Relaxed structures from a DFT study of SiH4 adsorbed on GaN(0001), with three Cl for every four top Ga atoms

They can include metastable forms and reference structures, such as a clean host or a free molecule. Learned potentials proposed many of the starting structures, and made any amorphous part.

A slab (Cl9Ga48H13N48Si), relaxed in r2SCAN+rVV10 with the first 57 atoms held:
119
Lattice="11.0056 0 0 -5.5028 9.5311 0 0 0 29" pbc="T T F"
H 1.829 0.009 5
H -0.906 1.589 5
H 1.829 3.167 5
H 7.332 3.187 5
H 4.597 4.766 5
H 7.332 6.345 5
H 1.829 6.364 5
H -0.906 7.943 5
H 1.829 9.522 5
N 7.339 0.003 6.02
N 4.586 1.589 5.954
N 10.085 1.589 6.02
N 1.836 3.18 6.02
N 7.339 3.174 6.02
N -0.917 4.766 5.954
N 4.582 4.766 6.02
N -3.667 6.357 6.02
N 1.836 6.351 6.02
N -0.921 7.943 6.02
N 4.586 7.943 5.954
N -3.667 9.528 6.02
Ga 3.708 0.068 6.603
Ga 0.917 1.589 6.639
Ga 6.341 1.589 6.603
Ga 3.708 3.109 6.603
Ga -1.795 3.245 6.603
Ga 0.838 4.766 6.603
Ga 6.42 4.766 6.639
Ga -1.795 6.286 6.603
Ga 3.708 6.422 6.603
Ga 0.917 7.943 6.639
Ga 6.341 7.943 6.603
Ga 3.708 9.463 6.603
N 3.668 0 8.56
N 9.171 0 8.56
N 0.917 1.589 8.56
N 6.42 1.589 8.56
N -1.834 3.177 8.56
N 3.668 3.177 8.56
N 0.917 4.766 8.56
N 6.42 4.766 8.56
N -1.834 6.354 8.56
N 3.668 6.354 8.56
N -4.586 7.943 8.56
N 0.917 7.943 8.56
Ga 1.834 0 9.198
Ga 7.337 0 9.198
Ga -0.917 1.589 9.198
Ga 4.586 1.589 9.198
Ga 1.834 3.177 9.198
Ga 7.337 3.177 9.198
Ga -0.917 4.766 9.198
Ga 4.586 4.766 9.198
Ga -3.668 6.354 9.198
Ga 1.834 6.354 9.198
Ga -0.917 7.943 9.198
Ga 4.586 7.943 9.198
N 1.843 0.001 11.145
N 7.311 0.018 11.13
N 4.576 1.579 11.144
N 10.085 1.58 11.145
N 1.828 3.185 11.144
N 7.363 3.198 11.149
N 4.592 4.733 11.147
N -0.904 4.762 11.144
N 1.862 6.368 11.129
N 7.305 6.366 11.148
N -0.918 7.912 11.129
N 4.582 7.957 11.144
Ga 9.137 0.001 11.782
Ga 0.917 1.589 11.778
Ga 6.41 1.626 11.777
Ga -1.804 3.179 11.82
Ga 3.654 3.151 11.817
Ga 0.935 4.795 11.781
Ga 6.42 4.765 11.818
Ga -1.862 6.328 11.773
Ga 3.706 6.343 11.774
Ga 0.918 7.943 11.755
Ga 6.404 7.968 11.818
Ga -1.817 9.501 11.78
N 9.063 0.014 13.729
N 0.917 1.589 13.705
N 6.391 1.676 13.707
N 0.982 4.852 13.726
N -1.896 6.288 13.701
N 3.758 6.333 13.702
N 0.918 7.942 13.682
N -1.792 9.43 13.726
N 3.629 3.107 13.785
N -1.752 3.179 13.79
N 6.421 4.766 13.768
N 6.377 8.012 13.788
Ga 7.223 0.042 14.34
Ga 1.928 6.431 14.336
Ga -0.895 7.823 14.335
Ga 1.869 0.044 14.39
Ga 4.565 1.502 14.446
Ga 10.109 1.537 14.394
Ga 1.78 3.186 14.392
Ga 7.384 3.205 14.41
Ga 4.588 4.711 14.406
Ga -0.833 4.797 14.444
Ga 7.29 6.38 14.403
Ga 4.518 8 14.444
Cl 6.007 0.335 16.263
Cl 10.477 0.3 16.292
Cl 2.778 0.984 16.281
Cl 0.546 3.492 16.296
Cl -0.546 6.592 16.253
Cl 2.816 7.336 16.259
Cl 7.834 3.238 16.535
Cl 4.402 4.304 16.532
Cl 7.042 6.752 16.532
H -1.501 8.55 18.628
H -3.862 8.883 19.037
Si -2.617 8.275 19.564
H -2.795 6.81 19.701
H -2.303 8.864 20.887

A slab (Cl9Ga48H13N48Si), relaxed in r2SCAN+rVV10 with the first 57 atoms held:
119
Lattice="11.0056 0 0 -5.5028 9.5311 0 0 0 29" pbc="T T F"
H 1.829 0.009 5
H -0.906 1.589 5
H 1.829 3.167 5
H 7.332 3.187 5
H 4.597 4.766 5
H 7.332 6.345 5
H 1.829 6.364 5
H -0.906 7.943 5
H 1.829 9.522 5
N 7.339 0.003 6.02
N 4.586 1.589 5.954
N 10.085 1.589 6.02
N 1.836 3.18 6.02
N 7.339 3.174 6.02
N -0.917 4.766 5.954
N 4.582 4.766 6.02
N -3.667 6.357 6.02
N 1.836 6.351 6.02
N -0.921 7.943 6.02
N 4.586 7.943 5.954
N -3.667 9.528 6.02
Ga 3.708 0.068 6.603
Ga 0.917 1.589 6.639
Ga 6.341 1.589 6.603
Ga 3.708 3.109 6.603
Ga -1.795 3.245 6.603
Ga 0.838 4.766 6.603
Ga 6.42 4.766 6.639
Ga -1.795 6.286 6.603
Ga 3.708 6.422 6.603
Ga 0.917 7.943 6.639
Ga 6.341 7.943 6.603
Ga 3.708 9.463 6.603
N 3.668 0 8.56
N 9.171 0 8.56
N 0.917 1.589 8.56
N 6.42 1.589 8.56
N -1.834 3.177 8.56
N 3.668 3.177 8.56
N 0.917 4.766 8.56
N 6.42 4.766 8.56
N -1.834 6.354 8.56
N 3.668 6.354 8.56
N -4.586 7.943 8.56
N 0.917 7.943 8.56
Ga 1.834 0 9.198
Ga 7.337 0 9.198
Ga -0.917 1.589 9.198
Ga 4.586 1.589 9.198
Ga 1.834 3.177 9.198
Ga 7.337 3.177 9.198
Ga -0.917 4.766 9.198
Ga 4.586 4.766 9.198
Ga -3.668 6.354 9.198
Ga 1.834 6.354 9.198
Ga -0.917 7.943 9.198
Ga 4.586 7.943 9.198
N 1.843 0.002 11.145
N 7.311 0.018 11.129
N 4.576 1.579 11.144
N 10.085 1.58 11.145
N 1.828 3.185 11.144
N 7.363 3.199 11.148
N 4.592 4.732 11.147
N -0.904 4.762 11.144
N 1.862 6.368 11.128
N 7.305 6.366 11.148
N -0.919 7.912 11.129
N 4.582 7.957 11.144
Ga 9.137 0.001 11.781
Ga 0.917 1.589 11.78
Ga 6.411 1.627 11.775
Ga -1.804 3.179 11.819
Ga 3.654 3.151 11.817
Ga 0.935 4.795 11.78
Ga 6.42 4.766 11.817
Ga -1.862 6.328 11.774
Ga 3.706 6.343 11.772
Ga 0.917 7.943 11.754
Ga 6.404 7.969 11.819
Ga -1.817 9.501 11.78
N 9.064 0.013 13.727
N 0.918 1.589 13.707
N 6.393 1.676 13.705
N 0.982 4.853 13.726
N -1.897 6.289 13.703
N 3.757 6.334 13.7
N 0.918 7.942 13.681
N -1.791 9.431 13.726
N 3.629 3.106 13.786
N -1.752 3.18 13.79
N 6.42 4.766 13.767
N 6.377 8.013 13.79
Ga 7.224 0.041 14.337
Ga 1.927 6.432 14.335
Ga -0.895 7.824 14.336
Ga 1.87 0.044 14.393
Ga 4.568 1.502 14.443
Ga 10.109 1.537 14.393
Ga 1.78 3.187 14.392
Ga 7.384 3.207 14.406
Ga 4.587 4.712 14.404
Ga -0.833 4.797 14.443
Ga 7.289 6.381 14.409
Ga 4.517 8 14.443
Cl 6.009 0.342 16.259
Cl 10.46 0.316 16.296
Cl 2.77 0.961 16.293
Cl 0.549 3.5 16.296
Cl -0.547 6.606 16.257
Cl 2.815 7.341 16.256
Cl 7.829 3.243 16.533
Cl 4.392 4.311 16.529
Cl 7.036 6.75 16.534
H 4.697 1.981 18.783
H 7.012 1.565 19.354
H 6.123 3.818 19.462
Si 5.817 2.384 19.668
H 5.424 2.156 21.079

A slab (Cl9Ga48H13N48Si), relaxed in r2SCAN+rVV10 with the first 57 atoms held:
119
Lattice="11.0056 0 0 -5.5028 9.5311 0 0 0 29" pbc="T T F"
H 1.829 0.009 5
H -0.906 1.589 5
H 1.829 3.167 5
H 7.332 3.187 5
H 4.597 4.766 5
H 7.332 6.345 5
H 1.829 6.364 5
H -0.906 7.943 5
H 1.829 9.522 5
N 7.339 0.003 6.02
N 4.586 1.589 5.954
N 10.085 1.589 6.02
N 1.836 3.18 6.02
N 7.339 3.174 6.02
N -0.917 4.766 5.954
N 4.582 4.766 6.02
N -3.667 6.357 6.02
N 1.836 6.351 6.02
N -0.921 7.943 6.02
N 4.586 7.943 5.954
N -3.667 9.528 6.02
Ga 3.708 0.068 6.603
Ga 0.917 1.589 6.639
Ga 6.341 1.589 6.603
Ga 3.708 3.109 6.603
Ga -1.795 3.245 6.603
Ga 0.838 4.766 6.603
Ga 6.42 4.766 6.639
Ga -1.795 6.286 6.603
Ga 3.708 6.422 6.603
Ga 0.917 7.943 6.639
Ga 6.341 7.943 6.603
Ga 3.708 9.463 6.603
N 3.668 0 8.56
N 9.171 0 8.56
N 0.917 1.589 8.56
N 6.42 1.589 8.56
N -1.834 3.177 8.56
N 3.668 3.177 8.56
N 0.917 4.766 8.56
N 6.42 4.766 8.56
N -1.834 6.354 8.56
N 3.668 6.354 8.56
N -4.586 7.943 8.56
N 0.917 7.943 8.56
Ga 1.834 0 9.198
Ga 7.337 0 9.198
Ga -0.917 1.589 9.198
Ga 4.586 1.589 9.198
Ga 1.834 3.177 9.198
Ga 7.337 3.177 9.198
Ga -0.917 4.766 9.198
Ga 4.586 4.766 9.198
Ga -3.668 6.354 9.198
Ga 1.834 6.354 9.198
Ga -0.917 7.943 9.198
Ga 4.586 7.943 9.198
N 1.844 0.001 11.145
N 7.311 0.018 11.13
N 4.576 1.579 11.144
N 10.085 1.58 11.145
N 1.828 3.185 11.144
N 7.363 3.198 11.148
N 4.592 4.733 11.147
N -0.904 4.762 11.143
N 1.862 6.368 11.129
N 7.305 6.366 11.147
N -0.918 7.912 11.129
N 4.582 7.957 11.144
Ga 9.137 0.001 11.782
Ga 0.917 1.589 11.778
Ga 6.41 1.626 11.777
Ga -1.804 3.179 11.819
Ga 3.654 3.151 11.817
Ga 0.934 4.795 11.78
Ga 6.42 4.765 11.817
Ga -1.862 6.328 11.772
Ga 3.706 6.343 11.773
Ga 0.918 7.943 11.754
Ga 6.403 7.968 11.817
Ga -1.817 9.501 11.78
N 9.063 0.014 13.729
N 0.918 1.589 13.705
N 6.391 1.675 13.708
N 0.982 4.852 13.725
N -1.896 6.289 13.7
N 3.758 6.333 13.702
N 0.919 7.942 13.682
N -1.792 9.43 13.726
N 3.629 3.107 13.784
N -1.751 3.18 13.79
N 6.421 4.764 13.767
N 6.377 8.012 13.788
Ga 7.223 0.041 14.34
Ga 1.927 6.431 14.336
Ga -0.895 7.823 14.335
Ga 1.869 0.043 14.389
Ga 4.565 1.503 14.444
Ga 10.11 1.537 14.393
Ga 1.78 3.186 14.391
Ga 7.384 3.205 14.41
Ga 4.588 4.71 14.406
Ga -0.833 4.798 14.443
Ga 7.29 6.379 14.403
Ga 4.517 8 14.444
Cl -0.536 6.586 16.249
Cl 6.008 0.331 16.265
Cl 10.48 0.299 16.289
Cl 2.78 0.988 16.28
Cl 0.55 3.489 16.296
Cl 2.82 7.335 16.258
Cl 7.838 3.23 16.535
Cl 4.406 4.3 16.531
Cl 7.051 6.75 16.531
H -1.665 8.361 18.534
H -3.973 8.964 18.945
Si -2.623 8.858 19.548
H 3.316 0.664 20.018
H -2.663 7.916 20.69

A slab (Cl9Ga48H13N48Si), relaxed in r2SCAN+rVV10 with the first 57 atoms held:
119
Lattice="11.0056 0 0 -5.5028 9.5311 0 0 0 29" pbc="T T F"
H 1.829 0.009 5
H -0.906 1.589 5
H 1.829 3.167 5
H 7.332 3.187 5
H 4.597 4.766 5
H 7.332 6.345 5
H 1.829 6.364 5
H -0.906 7.943 5
H 1.829 9.522 5
N 7.339 0.003 6.02
N 4.586 1.589 5.954
N 10.085 1.589 6.02
N 1.836 3.18 6.02
N 7.339 3.174 6.02
N -0.917 4.766 5.954
N 4.582 4.766 6.02
N -3.667 6.357 6.02
N 1.836 6.351 6.02
N -0.921 7.943 6.02
N 4.586 7.943 5.954
N -3.667 9.528 6.02
Ga 3.708 0.068 6.603
Ga 0.917 1.589 6.639
Ga 6.341 1.589 6.603
Ga 3.708 3.109 6.603
Ga -1.795 3.245 6.603
Ga 0.838 4.766 6.603
Ga 6.42 4.766 6.639
Ga -1.795 6.286 6.603
Ga 3.708 6.422 6.603
Ga 0.917 7.943 6.639
Ga 6.341 7.943 6.603
Ga 3.708 9.463 6.603
N 3.668 0 8.56
N 9.171 0 8.56
N 0.917 1.589 8.56
N 6.42 1.589 8.56
N -1.834 3.177 8.56
N 3.668 3.177 8.56
N 0.917 4.766 8.56
N 6.42 4.766 8.56
N -1.834 6.354 8.56
N 3.668 6.354 8.56
N -4.586 7.943 8.56
N 0.917 7.943 8.56
Ga 1.834 0 9.198
Ga 7.337 0 9.198
Ga -0.917 1.589 9.198
Ga 4.586 1.589 9.198
Ga 1.834 3.177 9.198
Ga 7.337 3.177 9.198
Ga -0.917 4.766 9.198
Ga 4.586 4.766 9.198
Ga -3.668 6.354 9.198
Ga 1.834 6.354 9.198
Ga -0.917 7.943 9.198
Ga 4.586 7.943 9.198
N 1.843 0.001 11.145
N 7.311 0.017 11.129
N 4.576 1.579 11.144
N 10.085 1.58 11.145
N 1.828 3.184 11.145
N 7.363 3.199 11.147
N 4.591 4.731 11.147
N -0.904 4.763 11.143
N 1.862 6.368 11.129
N 7.305 6.366 11.148
N -0.919 7.912 11.129
N 4.582 7.956 11.144
Ga 9.137 0 11.779
Ga 0.917 1.589 11.78
Ga 6.411 1.627 11.774
Ga -1.804 3.179 11.818
Ga 3.654 3.15 11.819
Ga 0.934 4.795 11.78
Ga 6.42 4.766 11.817
Ga -1.863 6.328 11.773
Ga 3.706 6.342 11.773
Ga 0.917 7.943 11.754
Ga 6.403 7.969 11.818
Ga -1.818 9.502 11.78
N 9.064 0.012 13.725
N 0.918 1.589 13.707
N 6.395 1.676 13.703
N 0.981 4.853 13.726
N -1.897 6.288 13.702
N 3.756 6.331 13.702
N 0.916 7.943 13.682
N -1.792 9.432 13.726
N 3.63 3.104 13.79
N -1.751 3.181 13.788
N 6.419 4.766 13.767
N 6.375 8.013 13.789
Ga 7.224 0.041 14.336
Ga 1.926 6.432 14.335
Ga -0.897 7.824 14.335
Ga 1.869 0.043 14.394
Ga 4.572 1.5 14.443
Ga 10.107 1.538 14.389
Ga 1.78 3.187 14.393
Ga 7.385 3.207 14.407
Ga 4.587 4.71 14.409
Ga -0.834 4.797 14.443
Ga 7.288 6.38 14.407
Ga 4.515 7.997 14.44
Cl 10.443 0.33 16.297
Cl 5.998 0.357 16.258
Cl 2.753 0.945 16.299
Cl 0.556 3.504 16.298
Cl -0.55 6.609 16.257
Cl 2.81 7.346 16.254
Cl 7.835 3.255 16.532
Cl 4.393 4.309 16.535
Cl 7.034 6.755 16.531
H 4.793 7.656 18.794
H -4.249 9.057 18.995
Si 5.503 8.628 19.659
H 10.139 0.278 19.885
H 5.822 7.99 20.958

A slab (Cl9Ga48H13N48Si), relaxed in r2SCAN+rVV10 with the first 57 atoms held:
119
Lattice="11.0056 0 0 -5.5028 9.5311 0 0 0 29" pbc="T T F"
H 1.829 0.009 5
H -0.906 1.589 5
H 1.829 3.167 5
H 7.332 3.187 5
H 4.597 4.766 5
H 7.332 6.345 5
H 1.829 6.364 5
H -0.906 7.943 5
H 1.829 9.522 5
N 7.339 0.003 6.02
N 4.586 1.589 5.954
N 10.085 1.589 6.02
N 1.836 3.18 6.02
N 7.339 3.174 6.02
N -0.917 4.766 5.954
N 4.582 4.766 6.02
N -3.667 6.357 6.02
N 1.836 6.351 6.02
N -0.921 7.943 6.02
N 4.586 7.943 5.954
N -3.667 9.528 6.02
Ga 3.708 0.068 6.603
Ga 0.917 1.589 6.639
Ga 6.341 1.589 6.603
Ga 3.708 3.109 6.603
Ga -1.795 3.245 6.603
Ga 0.838 4.766 6.603
Ga 6.42 4.766 6.639
Ga -1.795 6.286 6.603
Ga 3.708 6.422 6.603
Ga 0.917 7.943 6.639
Ga 6.341 7.943 6.603
Ga 3.708 9.463 6.603
N 3.668 0 8.56
N 9.171 0 8.56
N 0.917 1.589 8.56
N 6.42 1.589 8.56
N -1.834 3.177 8.56
N 3.668 3.177 8.56
N 0.917 4.766 8.56
N 6.42 4.766 8.56
N -1.834 6.354 8.56
N 3.668 6.354 8.56
N -4.586 7.943 8.56
N 0.917 7.943 8.56
Ga 1.834 0 9.198
Ga 7.337 0 9.198
Ga -0.917 1.589 9.198
Ga 4.586 1.589 9.198
Ga 1.834 3.177 9.198
Ga 7.337 3.177 9.198
Ga -0.917 4.766 9.198
Ga 4.586 4.766 9.198
Ga -3.668 6.354 9.198
Ga 1.834 6.354 9.198
Ga -0.917 7.943 9.198
Ga 4.586 7.943 9.198
N -0.898 1.617 11.128
N 4.584 1.589 11.14
N 1.846 3.167 11.137
N 7.324 3.156 11.149
N 4.607 4.793 11.131
N 1.818 6.329 11.136
N 4.57 7.95 11.136
N -3.685 9.509 11.142
N 1.831 9.524 11.139
N -0.927 4.78 11.155
N -3.657 6.354 11.156
N -0.908 7.954 11.151
Ga 3.652 0.009 11.779
Ga 9.179 0.035 11.752
Ga 0.932 1.58 11.791
Ga 6.406 1.562 11.815
Ga -1.842 3.189 11.798
Ga 3.693 3.202 11.753
Ga 0.905 4.734 11.808
Ga 6.438 4.759 11.79
Ga -1.822 6.375 11.822
Ga 3.647 6.362 11.779
Ga 0.935 7.925 11.789
Ga 6.39 7.924 11.795
N 3.62 0.024 13.718
N 9.189 0.084 13.666
N 0.957 1.56 13.733
N 3.741 3.243 13.673
N 9.145 3.195 13.727
N 6.464 4.751 13.74
N 3.619 6.369 13.715
N 0.957 7.894 13.729
N 6.383 1.516 13.791
N 0.901 4.673 13.756
N -1.813 6.427 13.803
N 6.336 7.892 13.766
Ga -0.889 1.644 14.374
Ga 4.521 1.6 14.408
Ga 1.914 3.123 14.362
Ga 7.329 3.127 14.39
Ga 4.619 4.831 14.362
Ga -3.663 6.348 14.361
Ga 1.804 6.275 14.42
Ga -0.868 8.036 14.359
Ga 4.473 7.974 14.366
Ga -3.703 9.482 14.405
Ga 1.874 9.467 14.407
Ga -0.931 4.753 14.492
H -1.142 4.837 16.012
H -3.295 5.854 16.156
Cl 3.064 2.313 16.263
Cl 3.208 8.579 16.26
Cl -0.239 9.089 16.282
Cl 4.913 5.493 16.423
Cl -0.519 1.988 16.491
Cl 7.046 2.791 16.524
Cl 1.518 5.823 16.535
Cl -3.769 8.82 16.489
H -1.469 6.827 17.387
Si -2.54 5.83 17.523
H -2.126 4.472 17.885
Cl 7.093 6.448 18.894
